Relaxed structures from a DFT study of the intrinsic stacking fault on (111) in a random zinc-blende Cd0.5Hg0.5Te alloy

They can include metastable forms and reference structures, such as a clean host or a free molecule. Learned potentials proposed many of the starting structures, and made any amorphous part.

The alloy (36 Cd, 36 Hg and 72 Te atoms), relaxed in r2SCAN:
144
Lattice="13.9266 -8.0405 0 0 16.0811 0 -2.3211 1.3401 22.7631" pbc="T T T"
Hg 2.325 -1.337 0.488
Cd 6.97 -1.339 0.485
Cd 11.605 -1.34 0.487
Hg 0.003 2.68 0.489
Cd 4.646 2.679 0.487
Hg 9.284 2.683 0.491
Cd 2.323 6.699 0.483
Cd 6.964 6.703 0.483
Hg 11.61 6.699 0.49
Hg -0.001 10.716 0.492
Cd 4.641 10.724 0.483
Hg 9.283 10.719 0.489
Te 2.323 -1.334 3.341
Te 6.961 -1.339 3.332
Te 11.607 -1.338 3.333
Te 0.004 2.68 3.341
Te 4.642 2.68 3.334
Te 9.284 2.686 3.343
Te 2.316 6.7 3.329
Te 6.965 6.695 3.331
Te 11.612 6.697 3.343
Te -0.003 10.717 3.343
Te 4.64 10.721 3.331
Te 9.284 10.716 3.339
Hg 11.602 -4.02 4.287
Cd 0 0.001 4.282
Cd 4.645 0 4.283
Hg 9.283 -0.001 4.288
Cd 2.324 4.025 4.276
Cd 6.958 4.02 4.283
Cd 11.607 4.019 4.286
Cd 0.002 8.037 4.284
Hg 4.644 8.041 4.286
Hg 9.286 8.037 4.291
Hg 2.321 12.063 4.289
Hg 6.962 12.058 4.286
Te 11.596 -4.025 7.132
Te -0.007 0.006 7.122
Te 4.647 0.008 7.122
Te 9.285 0 7.137
Te 2.318 4.028 7.117
Te 6.973 4.016 7.122
Te 11.602 4.016 7.126
Te -0.004 8.045 7.122
Te 4.645 8.041 7.127
Te 9.282 8.039 7.138
Te 2.323 12.065 7.131
Te 6.966 12.057 7.131
Hg 4.645 -2.674 8.077
Cd 9.282 -2.677 8.072
Hg 2.32 1.348 8.067
Cd 6.964 1.342 8.076
Cd 11.608 1.339 8.076
Hg -0.005 5.363 8.075
Hg 4.644 5.358 8.071
Cd 9.287 5.36 8.074
Hg 2.322 9.382 8.073
Cd 6.96 9.379 8.075
Cd 11.603 9.378 8.076
Hg 0.001 13.405 8.074
Te 11.603 -6.693 10.916
Te 4.643 -2.673 10.923
Te 9.275 -2.686 10.914
Te 2.32 1.341 10.917
Te 6.967 1.341 10.916
Te 11.604 1.342 10.914
Te -0.003 5.356 10.918
Te 4.645 5.353 10.915
Te 9.291 5.354 10.913
Te 2.327 9.376 10.917
Te 6.967 9.38 10.915
Te 0.007 13.402 10.918
Cd 2.322 -1.336 11.863
Cd 6.966 -1.337 11.863
Hg 11.602 -1.34 11.865
Cd 0 2.677 11.861
Cd 4.643 2.675 11.857
Cd 9.287 2.681 11.866
Hg 2.322 6.695 11.864
Hg 6.967 6.695 11.865
Hg 11.61 6.701 11.867
Hg 0.007 10.717 11.862
Hg 4.644 10.721 11.867
Cd 9.28 10.719 11.867
Te 9.284 -5.354 14.704
Te 6.961 -1.326 14.703
Te 11.598 -1.341 14.712
Te -0.013 2.676 14.701
Te 4.636 2.674 14.697
Te 9.287 2.678 14.704
Te 2.322 6.702 14.709
Te 6.957 6.699 14.71
Te 11.607 6.703 14.711
Te 0.008 10.72 14.707
Te 4.639 10.72 14.714
Te 2.318 14.741 14.705
Hg 6.962 -4.011 15.658
Cd 11.603 -4.019 15.655
Cd 0.002 0.003 15.653
Cd 4.635 0 15.653
Cd 9.283 0.004 15.656
Hg 2.314 4.018 15.65
Hg 6.96 4.015 15.652
Hg 11.611 4.02 15.655
Hg -0.002 8.039 15.657
Cd 4.642 8.041 15.652
Hg 9.28 8.041 15.653
Cd 2.323 12.064 15.656
Te 6.963 -4.011 18.504
Te 11.605 -4.013 18.494
Te 4.65 -0.004 18.491
Te 9.284 0 18.495
Te 2.314 4.02 18.494
Te 6.961 4.014 18.497
Te 11.613 4.016 18.502
Te -0.005 8.037 18.504
Te 4.641 8.041 18.492
Te 9.283 8.037 18.498
Te 2.321 12.067 18.495
Te 0.001 16.074 18.492
Cd 4.639 -2.68 19.45
Cd 9.287 -2.68 19.449
Hg 2.321 1.338 19.444
Cd 11.601 1.34 19.448
Cd -0.003 5.357 19.449
Hg 4.64 5.358 19.442
Hg 9.282 5.355 19.445
Hg 6.964 9.382 19.448
Hg 11.604 9.38 19.444
Cd 6.964 1.338 19.45
Hg 2.322 9.38 19.451
Cd 0 13.401 19.452
Te 11.609 -6.7 22.297
Te 4.636 -2.676 22.295
Te 9.285 -2.677 22.296
Te 2.33 1.343 22.298
Te 6.966 1.337 22.296
Te 11.606 1.33 22.294
Te 0.01 5.362 22.294
Te 4.639 5.364 22.298
Te 9.286 5.358 22.299
Te 2.322 9.383 22.306
Te 6.964 9.378 22.301
Te 0 13.401 22.297

The alloy (36 Cd, 36 Hg and 72 Te atoms), relaxed in r2SCAN:
144
Lattice="13.9266 -8.0405 0 0 16.0811 0 0 -2.6802 22.763" pbc="T T T"
Cd 9.286 -5.357 0.486
Cd 13.924 -5.358 0.488
Hg 2.323 -1.336 0.49
Cd 6.967 -1.34 0.485
Hg 11.607 -1.339 0.487
Cd 4.645 2.681 0.484
Cd 9.284 2.682 0.485
Hg 2.321 6.694 0.489
Cd 6.964 6.701 0.481
Hg 11.605 6.699 0.493
Hg 0.003 10.722 0.49
Hg 4.643 10.724 0.489
Te 9.282 -5.36 3.333
Te 2.325 -1.341 3.343
Te 6.963 -1.341 3.332
Te 11.605 -1.335 3.338
Te 0.002 2.681 3.334
Te 4.638 2.678 3.33
Te 9.287 2.674 3.331
Te 2.319 6.696 3.341
Te 6.961 6.7 3.331
Te 11.606 6.695 3.344
Te 0.006 10.716 3.341
Te 4.644 10.726 3.341
Hg 13.924 -8.041 4.291
Cd 6.966 -4.02 4.282
Hg 11.605 -4.021 4.287
Cd 4.646 0.003 4.277
Cd 9.28 -0.002 4.281
Cd 2.324 4.017 4.284
Hg 6.966 4.02 4.286
Hg 11.608 4.015 4.292
Cd 0.002 8.038 4.283
Hg 4.642 8.041 4.289
Hg 9.283 8.037 4.288
Cd 2.321 12.06 4.281
Te 13.918 -8.046 7.135
Te 6.968 -4.013 7.121
Te 11.606 -4.021 7.136
Te 4.64 0.007 7.118
Te 9.295 -0.006 7.12
Te 13.923 -0.006 7.123
Te 2.318 4.024 7.122
Te 6.967 4.021 7.128
Te 11.604 4.017 7.139
Te 4.645 8.044 7.131
Te 9.287 8.036 7.133
Te 2.315 12.066 7.121
Cd 11.603 -6.697 8.073
Hg 4.641 -2.673 8.066
Cd 9.285 -2.679 8.075
Hg 2.317 1.343 8.076
Hg 6.967 1.338 8.071
Cd 11.609 1.338 8.073
Cd 0.003 5.359 8.075
Hg 4.643 5.361 8.074
Cd 9.282 5.358 8.075
Hg 2.322 9.384 8.074
Hg 6.966 9.387 8.077
Cd -0.001 13.396 8.077
Te 11.595 -6.703 10.914
Te 4.639 -2.677 10.917
Te 9.286 -2.676 10.916
Te 13.924 -2.675 10.914
Te 2.317 1.339 10.919
Te 6.965 1.336 10.915
Te 11.611 1.336 10.912
Te 4.645 5.359 10.918
Te 9.286 5.362 10.915
Te 13.923 5.371 10.916
Te 2.326 9.385 10.918
Te 6.962 9.39 10.924
Cd 9.286 -5.355 11.862
Hg 13.922 -5.357 11.865
Cd 2.32 -1.34 11.861
Cd 6.962 -1.342 11.856
Cd 11.607 -1.338 11.866
Hg 4.642 2.678 11.865
Hg 9.288 2.677 11.864
Hg 2.326 6.7 11.863
Hg 6.963 6.703 11.867
Cd 11.6 6.701 11.866
Hg 0.003 10.724 11.867
Cd 4.641 10.727 11.863
Te 13.921 -5.364 14.712
Te 9.284 -5.349 14.702
Te 2.311 -1.347 14.701
Te 6.959 -1.349 14.697
Te 11.61 -1.346 14.704
Te 4.646 2.679 14.71
Te 9.281 2.677 14.709
Te 2.33 6.697 14.709
Te 6.962 6.697 14.714
Te 11.607 6.704 14.703
Te 0.003 10.721 14.711
Te 4.639 10.718 14.705
Hg 9.283 -0.007 15.65
Cd 6.957 -4.023 15.651
Cd 11.606 -4.019 15.657
Cd -0.001 -0.002 15.654
Hg 4.638 -0.005 15.652
Hg 2.321 4.016 15.658
Cd 6.966 4.018 15.653
Hg 11.603 4.019 15.655
Hg 0.006 8.038 15.656
Cd 4.646 8.041 15.656
Hg 9.285 8.047 15.655
Cd 2.324 12.062 15.654
Te 13.925 -8.033 18.492
Te 6.97 -4.024 18.489
Te 11.605 -4.02 18.496
Te 4.635 0.002 18.496
Te 9.282 -0.005 18.495
Te 2.316 4.017 18.506
Te 6.963 4.02 18.493
Te 11.602 4.019 18.5
Te 0.005 8.039 18.503
Te 4.643 8.048 18.496
Te 9.285 8.051 18.501
Te 2.319 12.055 18.493
Cd 11.608 -6.698 19.449
Hg 4.641 -2.682 19.442
Cd 9.284 -2.683 19.446
Cd 13.923 -2.68 19.445
Cd 2.318 1.338 19.449
Hg 6.961 1.338 19.446
Hg 11.603 1.338 19.448
Hg 9.284 5.363 19.449
Hg 13.923 5.36 19.449
Cd 2.323 9.381 19.448
Cd 6.96 9.382 19.448
Hg 4.643 5.361 19.451
Te 11.607 -6.705 22.295
Te 4.65 -2.677 22.297
Te 9.28 -2.675 22.291
Te 2.322 1.329 22.294
Te 6.964 1.342 22.303
Te 11.604 1.339 22.303
Te 0.002 5.36 22.293
Te 4.643 5.361 22.302
Te 9.28 5.366 22.303
Te 2.322 9.384 22.295
Te 6.971 9.385 22.293
Te -0.001 13.404 22.302

The alloy (36 Cd, 36 Hg and 72 Te atoms), relaxed in r2SCAN:
144
Lattice="13.9266 -8.0405 0 0 16.0811 0 2.3211 1.3401 22.7631" pbc="T T T"
Hg 13.927 -5.363 0.49
Hg 6.967 -1.336 0.485
Cd 11.609 -1.34 0.485
Hg 4.649 2.68 0.49
Cd 9.285 2.679 0.488
Hg 13.924 2.682 0.492
Cd 2.317 6.698 0.488
Cd 6.965 6.702 0.483
Cd 11.605 6.704 0.485
Hg 4.639 10.717 0.49
Cd 9.282 10.724 0.482
Hg 2.324 14.742 0.488
Te 13.927 -5.364 3.34
Te 6.966 -1.334 3.338
Te 11.604 -1.339 3.332
Te 4.647 2.68 3.342
Te 9.284 2.68 3.334
Te 13.927 2.686 3.343
Te 2.324 6.703 3.334
Te 6.959 6.699 3.33
Te 11.609 6.696 3.332
Te 4.641 10.718 3.342
Te 9.283 10.721 3.33
Te 2.329 14.738 3.34
Hg 11.605 -4.023 4.286
Cd 4.644 0.001 4.281
Cd 9.287 0 4.282
Hg 13.926 -0.001 4.288
Hg 2.319 4.021 4.288
Cd 6.967 4.025 4.278
Cd 11.601 4.02 4.283
Cd 4.646 8.039 4.285
Hg 9.287 8.042 4.286
Hg 13.931 8.037 4.291
Cd 2.325 12.06 4.284
Hg 6.965 12.063 4.288
Te 11.61 -4.024 7.131
Te 4.637 0.006 7.121
Te 9.29 0.008 7.121
Te 13.928 0.001 7.137
Te 2.313 4.016 7.133
Te 6.961 4.028 7.119
Te 11.616 4.016 7.122
Te 4.64 8.045 7.123
Te 9.288 8.042 7.128
Te 13.926 8.039 7.138
Te 2.319 12.057 7.124
Te 6.967 12.066 7.13
Hg 9.288 -2.674 8.076
Cd 13.924 -2.677 8.072
Cd 2.321 1.337 8.077
Hg 6.963 1.348 8.067
Cd 11.606 1.342 8.076
Hg 4.637 5.363 8.076
Hg 9.287 5.359 8.072
Cd 13.93 5.36 8.073
Cd 2.325 9.38 8.075
Hg 6.965 9.383 8.074
Cd 11.604 9.38 8.074
Hg 4.644 13.405 8.074
Te 9.282 -2.673 10.923
Te 13.914 -2.686 10.914
Te 2.316 1.348 10.916
Te 6.958 1.341 10.918
Te 11.605 1.341 10.916
Te 4.637 5.356 10.92
Te 9.283 5.353 10.916
Te 13.931 5.354 10.912
Te 2.317 9.382 10.914
Te 6.965 9.376 10.918
Te 11.606 9.38 10.914
Te 4.646 13.402 10.918
Cd 13.92 -5.362 11.866
Cd 6.961 -1.336 11.864
Cd 11.605 -1.337 11.863
Cd 4.639 2.677 11.862
Cd 9.281 2.675 11.858
Cd 13.926 2.68 11.865
Hg 2.315 6.7 11.865
Hg 6.961 6.695 11.865
Hg 11.607 6.695 11.862
Hg 4.645 10.717 11.863
Hg 9.283 10.721 11.866
Hg 2.323 14.741 11.866
Te 13.93 -5.354 14.703
Te 6.963 -1.34 14.706
Te 11.606 -1.326 14.703
Te 4.633 2.676 14.703
Te 9.28 2.674 14.699
Te 13.933 2.677 14.702
Te 2.317 6.699 14.712
Te 6.968 6.703 14.711
Te 11.603 6.699 14.707
Te 4.653 10.72 14.708
Te 9.284 10.72 14.713
Te 2.326 14.743 14.71
Hg 11.606 4.015 15.647
Hg 11.608 -4.012 15.656
Cd 4.647 0.003 15.653
Cd 9.281 -0.001 15.655
Cd 13.929 0.003 15.656
Cd 2.322 4.02 15.657
Hg 6.96 4.019 15.655
Hg 4.643 8.039 15.658
Cd 9.288 8.042 15.651
Hg 13.925 8.041 15.651
Hg 2.328 12.06 15.655
Cd 6.969 12.064 15.656
Te 11.605 -4.012 18.503
Te 4.639 -0.008 18.492
Te 9.291 -0.005 18.493
Te 13.927 0 18.495
Te 2.319 4.026 18.495
Te 6.956 4.021 18.499
Te 11.603 4.013 18.493
Te 4.634 8.036 18.505
Te 9.284 8.041 18.492
Te 13.922 8.037 18.496
Te 2.325 12.056 18.503
Te 6.963 12.066 18.496
Cd 13.929 -2.679 19.449
Hg 2.317 1.338 19.446
Hg 6.962 1.337 19.443
Cd 11.605 1.336 19.447
Hg 9.282 5.358 19.442
Hg 13.923 5.356 19.444
Hg 6.963 9.379 19.448
Hg 11.605 9.382 19.449
Cd 4.642 13.398 19.448
Cd 9.279 -2.68 19.45
Cd 4.638 5.356 19.453
Cd 2.316 9.381 19.451
Te 9.284 -2.681 22.296
Te 13.921 -2.676 22.295
Te 2.32 1.338 22.299
Te 6.965 1.341 22.296
Te 11.615 1.346 22.292
Te 4.643 5.362 22.298
Te 9.292 5.364 22.297
Te 13.922 5.365 22.301
Te 2.322 9.377 22.298
Te 6.962 9.372 22.301
Te 11.606 9.383 22.305
Te 4.641 13.399 22.294

The alloy (36 Cd, 36 Hg and 72 Te atoms), relaxed in r2SCAN:
144
Lattice="13.9266 -8.0405 0 0 16.0811 0 0 -2.6802 22.7632" pbc="T T T"
Hg 11.608 -6.699 0.474
Hg 4.645 -2.68 0.474
Cd 9.287 -2.681 0.475
Cd 13.925 -2.682 0.478
Hg 2.325 1.344 0.475
Cd 6.967 1.342 0.476
Hg 11.603 1.34 0.472
Cd 4.643 5.36 0.476
Cd 9.283 5.36 0.474
Hg 2.319 9.38 0.473
Cd 6.964 9.385 0.477
Hg 0.002 13.403 0.472
Te 11.608 -6.698 3.327
Te 4.644 -2.68 3.33
Te 9.28 -2.678 3.32
Te 2.325 1.343 3.33
Te 6.964 1.334 3.322
Te 11.605 1.331 3.326
Te 0.006 5.363 3.322
Te 4.639 5.361 3.323
Te 9.289 5.36 3.323
Te 2.313 9.386 3.326
Te 6.963 9.385 3.324
Te 0.001 13.401 3.326
Cd 6.965 -4.021 4.276
Hg 11.607 -4.019 4.281
Hg 0.001 0.001 4.283
Cd 4.643 0 4.271
Cd 9.283 -0.001 4.276
Cd 2.323 4.021 4.277
Hg 6.966 4.022 4.279
Hg 11.607 4.013 4.281
Cd 0.001 8.038 4.276
Hg 4.639 8.046 4.28
Hg 9.285 8.041 4.28
Cd 2.323 12.064 4.272
Te 13.919 -8.045 7.135
Te 6.966 -4.014 7.122
Te 11.606 -4.019 7.135
Te 4.64 0.006 7.121
Te 9.293 -0.003 7.121
Te 13.925 -0.003 7.122
Te 2.319 4.022 7.123
Te 6.966 4.02 7.128
Te 11.605 4.019 7.135
Te 4.645 8.042 7.13
Te 9.286 8.037 7.132
Te 2.318 12.065 7.12
Cd 11.603 -6.697 8.072
Hg 4.641 -2.673 8.073
Cd 9.283 -2.678 8.074
Hg 2.317 1.342 8.082
Hg 6.965 1.338 8.076
Cd 11.609 1.34 8.071
Cd 0.004 5.36 8.073
Hg 4.644 5.36 8.077
Cd 9.282 5.358 8.074
Hg 2.324 9.383 8.076
Hg 6.965 9.385 8.08
Cd 0 13.396 8.075
Te 11.595 -6.705 10.913
Te 4.639 -2.679 10.921
Te 9.286 -2.678 10.915
Te 13.923 -2.677 10.913
Te 2.317 1.337 10.924
Te 6.964 1.333 10.919
Te 11.611 1.335 10.911
Te 4.646 5.356 10.919
Te 9.287 5.36 10.914
Te 13.923 5.368 10.914
Te 2.326 9.382 10.918
Te 6.963 9.387 10.925
Cd 9.286 -5.357 11.863
Hg 13.921 -5.358 11.865
Cd 2.319 -1.343 11.863
Cd 6.963 -1.345 11.859
Cd 11.606 -1.339 11.865
Hg 4.642 2.676 11.868
Hg 9.289 2.675 11.865
Hg 2.325 6.697 11.863
Hg 6.964 6.7 11.868
Cd 11.601 6.699 11.865
Hg 0.002 10.722 11.866
Cd 4.641 10.724 11.864
Te 13.921 -5.36 14.712
Te 9.284 -5.345 14.703
Te 2.31 -1.343 14.703
Te 6.958 -1.346 14.7
Te 11.61 -1.342 14.702
Te 4.646 2.683 14.713
Te 9.281 2.68 14.71
Te 2.33 6.701 14.708
Te 6.962 6.7 14.715
Te 11.607 6.707 14.703
Te 0.003 10.725 14.71
Te 4.64 10.721 14.706
Cd 6.958 -4.021 15.653
Cd 11.606 -4.015 15.655
Cd -0.001 0.002 15.655
Hg 4.638 -0.002 15.655
Hg 9.284 -0.004 15.652
Hg 2.321 4.02 15.659
Cd 6.966 4.021 15.655
Hg 11.603 4.022 15.654
Hg 0.006 8.041 15.655
Cd 4.646 8.044 15.656
Hg 9.286 8.05 15.657
Cd 2.324 12.064 15.653
Te 6.969 -4.028 18.491
Te 11.606 -4.022 18.495
Te -0.001 0.005 18.493
Te 4.634 -0.002 18.499
Te 9.281 -0.008 18.497
Te 2.316 4.017 18.507
Te 6.964 4.016 18.495
Te 11.604 4.015 18.499
Te 0.004 8.037 18.502
Te 4.643 8.043 18.496
Te 9.286 8.045 18.503
Te 2.319 12.052 18.492
Cd 11.608 -6.701 19.443
Hg 4.641 -2.685 19.442
Cd 9.284 -2.686 19.442
Cd 13.922 -2.679 19.442
Cd 2.318 1.336 19.447
Hg 6.96 1.334 19.445
Hg 11.601 1.334 19.446
Hg 4.645 5.357 19.45
Hg 9.285 5.359 19.447
Hg 13.924 5.359 19.444
Cd 2.323 9.377 19.444
Cd 6.96 9.378 19.444
Te 11.607 -6.692 22.283
Te 4.648 -2.677 22.287
Te 9.275 -2.686 22.28
Te 13.924 -2.686 22.282
Te 6.963 1.34 22.296
Te 11.602 1.341 22.293
Te 2.322 1.351 22.285
Te 4.649 5.359 22.295
Te 9.281 5.358 22.294
Te 2.323 9.381 22.283
Te 6.972 9.377 22.283
Te 0.003 13.405 22.288

The alloy (36 Cd, 36 Hg and 72 Te atoms), relaxed in r2SCAN:
144
Lattice="13.9266 -8.0405 0 0 16.0811 0 2.3211 1.3401 22.7635" pbc="T T T"
Cd 9.285 -2.682 0.476
Cd 13.925 -2.682 0.477
Hg 2.324 1.342 0.471
Cd 6.966 1.342 0.478
Hg 11.602 1.339 0.473
Cd 4.641 5.358 0.476
Cd 9.282 5.36 0.477
Hg 13.928 5.361 0.472
Hg 2.319 9.379 0.473
Cd 6.964 9.386 0.477
Hg 11.607 9.38 0.475
Hg 4.643 13.4 0.471
Te 9.284 -2.677 3.322
Te 13.928 -2.679 3.323
Te 2.322 1.338 3.325
Te 6.964 1.34 3.324
Te 11.602 1.34 3.328
Te 4.648 5.363 3.323
Te 9.285 5.354 3.324
Te 13.925 5.353 3.326
Te 2.327 9.383 3.327
Te 6.96 9.38 3.323
Te 11.609 9.379 3.327
Te 4.634 13.405 3.325
Hg 11.605 -4.021 4.279
Cd 4.645 0.001 4.272
Cd 9.283 -0.003 4.275
Hg 13.93 0.001 4.279
Hg 2.323 4.02 4.279
Cd 6.964 4.019 4.273
Cd 11.603 4.02 4.277
Cd 4.644 8.038 4.278
Hg 9.286 8.043 4.281
Hg 13.928 8.035 4.282
Cd 2.319 12.061 4.275
Hg 6.96 12.064 4.279
Te 11.608 -4.024 7.131
Te 4.64 0.005 7.119
Te 9.288 0.007 7.122
Te 13.927 0.002 7.135
Te 2.315 4.017 7.131
Te 6.962 4.027 7.121
Te 11.615 4.018 7.123
Te 4.64 8.043 7.123
Te 9.288 8.041 7.13
Te 13.927 8.04 7.137
Te 2.321 12.058 7.123
Te 6.967 12.064 7.129
Hg 9.287 -2.675 8.08
Cd 13.925 -2.676 8.07
Cd 2.323 1.337 8.074
Hg 6.963 1.347 8.072
Cd 11.605 1.342 8.075
Hg 4.637 5.363 8.08
Hg 9.287 5.359 8.077
Cd 13.931 5.361 8.072
Cd 2.325 9.381 8.074
Hg 6.965 9.383 8.077
Cd 11.604 9.38 8.076
Hg 4.646 13.405 8.076
Te 9.285 -2.673 10.925
Te 13.917 -2.684 10.912
Te 2.318 1.349 10.914
Te 6.961 1.342 10.921
Te 11.608 1.343 10.915
Te 4.639 5.358 10.922
Te 9.286 5.354 10.92
Te 13.933 5.356 10.912
Te 2.318 9.384 10.913
Te 6.967 9.377 10.92
Te 11.609 9.381 10.915
Te 4.648 13.403 10.918
Cd 13.923 -5.361 11.865
Cd 6.963 -1.336 11.864
Cd 11.608 -1.336 11.863
Cd 4.641 2.678 11.862
Cd 9.285 2.676 11.859
Cd 13.928 2.682 11.866
Hg 2.316 6.703 11.865
Hg 6.963 6.696 11.867
Hg 11.61 6.696 11.865
Hg 4.646 10.718 11.863
Hg 9.286 10.721 11.869
Hg 2.325 14.743 11.865
Te 13.927 -5.356 14.703
Te 6.96 -1.343 14.706
Te 11.604 -1.328 14.703
Te 4.63 2.674 14.702
Te 9.277 2.671 14.7
Te 13.929 2.675 14.703
Te 2.314 6.698 14.713
Te 6.964 6.701 14.713
Te 11.6 6.697 14.71
Te 4.649 10.719 14.708
Te 9.282 10.718 14.716
Te 2.322 14.742 14.709
Hg 11.606 -4.014 15.658
Cd 4.644 0.001 15.653
Cd 9.278 -0.003 15.653
Cd 13.925 0.002 15.657
Cd 2.319 4.019 15.656
Hg 6.957 4.016 15.654
Hg 11.603 4.013 15.651
Hg 4.64 8.038 15.66
Cd 9.285 8.039 15.654
Hg 13.923 8.04 15.653
Hg 2.325 12.059 15.655
Cd 6.966 12.062 15.656
Te 11.608 -4.013 18.504
Te 4.643 -0.006 18.492
Te 9.293 -0.005 18.491
Te 13.929 0.002 18.497
Te 2.322 4.028 18.494
Te 6.957 4.021 18.498
Te 11.604 4.014 18.497
Te 4.638 8.041 18.508
Te 9.287 8.039 18.494
Te 13.926 8.039 18.498
Te 2.326 12.061 18.502
Te 6.965 12.066 18.496
Cd 9.282 -2.681 19.446
Cd 13.931 -2.679 19.445
Hg 2.32 1.34 19.443
Hg 6.965 1.338 19.44
Cd 11.607 1.337 19.443
Cd 4.64 5.36 19.448
Hg 9.282 5.357 19.443
Hg 13.922 5.358 19.444
Cd 2.317 9.385 19.445
Hg 6.967 9.379 19.448
Hg 11.607 9.381 19.447
Cd 4.645 13.4 19.443
Te 9.292 -2.684 22.285
Te 13.927 -2.673 22.285
Te 2.323 1.342 22.287
Te 6.97 1.343 22.285
Te 11.596 1.334 22.282
Te 4.642 5.371 22.287
Te 9.283 5.36 22.294
Te 13.921 5.362 22.29
Te 2.318 9.376 22.286
Te 6.971 9.377 22.293
Te 11.601 9.377 22.294
Te 4.643 13.399 22.281

The alloy (36 Cd, 36 Hg and 72 Te atoms), relaxed in r2SCAN:
144
Lattice="13.9266 -8.0405 0 0 16.0811 0 -2.3211 1.3401 22.7632" pbc="T T T"
Hg 11.607 -6.701 0.473
Hg 4.644 -2.681 0.475
Cd 9.287 -2.681 0.474
Hg 2.326 1.343 0.475
Cd 6.968 1.342 0.475
Hg 11.603 1.34 0.473
Cd -0.002 5.358 0.479
Cd 4.643 5.358 0.476
Cd 9.283 5.361 0.475
Hg 2.32 9.38 0.476
Cd 6.965 9.385 0.474
Hg 0.001 13.403 0.472
Te 11.609 -6.702 3.326
Te 4.641 -2.678 3.327
Te 9.286 -2.679 3.32
Te 2.323 1.34 3.332
Te 6.96 1.342 3.321
Te 11.613 1.342 3.327
Te 0.007 5.362 3.323
Te 4.645 5.354 3.323
Te 9.284 5.352 3.322
Te 2.319 9.382 3.328
Te 6.968 9.378 3.322
Te -0.008 13.405 3.327
Hg 6.963 -4.021 4.277
Hg 11.606 -4.019 4.28
Cd 0.004 0.001 4.275
Cd 4.644 -0.002 4.275
Hg 9.287 0 4.279
Cd 2.323 4.021 4.272
Cd 6.964 4.02 4.278
Cd 11.604 4.019 4.277
Cd 0.003 8.036 4.276
Hg 4.644 8.043 4.279
Hg 9.288 8.037 4.282
Hg 2.316 12.065 4.28
Te 11.598 -4.024 7.131
Te -0.004 0.005 7.122
Te 4.645 0.005 7.122
Te 9.284 0.002 7.133
Te 2.319 4.026 7.121
Te 6.971 4.017 7.122
Te 11.605 4.017 7.123
Te -0.003 8.043 7.122
Te 4.644 8.04 7.129
Te 9.283 8.039 7.135
Te 2.324 12.064 7.132
Te 6.965 12.057 7.13
Hg 4.645 -2.676 8.082
Cd 9.281 -2.676 8.07
Hg 2.32 1.347 8.073
Cd 6.962 1.342 8.074
Cd 11.609 1.34 8.074
Hg -0.005 5.362 8.08
Hg 4.643 5.359 8.077
Cd 9.288 5.36 8.071
Hg 2.322 9.382 8.079
Cd 6.961 9.379 8.073
Cd 11.605 9.378 8.074
Hg 0.003 13.404 8.078
Te 11.601 -6.691 10.913
Te 4.641 -2.673 10.927
Te 9.273 -2.684 10.911
Te 2.318 1.341 10.922
Te 6.965 1.343 10.915
Te 11.602 1.344 10.913
Te -0.005 5.358 10.922
Te 4.643 5.354 10.919
Te 9.29 5.356 10.91
Te 2.324 9.377 10.921
Te 6.965 9.381 10.913
Te 0.005 13.403 10.92
Cd 2.32 -1.336 11.866
Cd 6.965 -1.336 11.863
Hg 11.6 -1.338 11.865
Cd -0.003 2.678 11.862
Cd 4.642 2.675 11.859
Cd 9.285 2.682 11.865
Hg 2.32 6.696 11.867
Hg 6.967 6.696 11.864
Hg 11.608 6.703 11.866
Hg 0.003 10.718 11.864
Hg 4.643 10.721 11.869
Cd 9.279 10.721 11.864
Te 9.288 -5.355 14.702
Te 6.965 -1.328 14.703
Te 11.602 -1.342 14.712
Te -0.009 2.674 14.702
Te 4.639 2.671 14.7
Te 9.291 2.676 14.702
Te 2.326 6.7 14.713
Te 6.961 6.697 14.709
Te 11.61 6.702 14.71
Te 0.011 10.718 14.709
Te 4.642 10.718 14.716
Te 2.321 14.738 14.708
Hg 6.966 -4.013 15.657
Cd 11.606 -4.021 15.654
Cd 0.004 0 15.653
Cd 4.638 -0.003 15.655
Cd 9.286 0.003 15.656
Hg 2.318 4.016 15.654
Hg 6.964 4.014 15.651
Hg 11.613 4.018 15.655
Hg 0.001 8.038 15.66
Cd 4.646 8.039 15.653
Hg 9.283 8.04 15.652
Cd 2.326 12.061 15.658
Te 6.962 -4.012 18.504
Te 11.603 -4.012 18.493
Te 4.646 -0.004 18.493
Te 9.282 0.002 18.496
Te 2.311 4.022 18.498
Te 6.959 4.015 18.496
Te 11.608 4.02 18.503
Te -0.008 8.04 18.508
Te 4.641 8.04 18.494
Te 9.281 8.039 18.497
Te 2.319 12.066 18.498
Te -0.003 16.075 18.492
Hg 11.602 -6.699 19.441
Cd 9.286 -2.679 19.444
Hg 2.318 1.338 19.441
Cd 6.962 1.338 19.444
Cd 11.598 1.344 19.443
Cd -0.005 5.359 19.448
Hg 4.637 5.358 19.442
Hg 9.278 5.358 19.444
Hg 2.321 9.379 19.45
Hg 6.962 9.381 19.446
Cd -0.001 13.401 19.447
Cd 4.637 13.401 19.446
Te 11.61 -6.696 22.285
Te 4.651 -2.684 22.285
Te 9.286 -2.673 22.284
Te 2.328 1.343 22.287
Te 6.955 1.335 22.283
Te 11.603 1.334 22.283
Te 0.001 5.371 22.286
Te 4.642 5.36 22.292
Te 9.28 5.362 22.289
Te 2.328 9.377 22.295
Te 6.96 9.377 22.292
Te 0 13.401 22.286
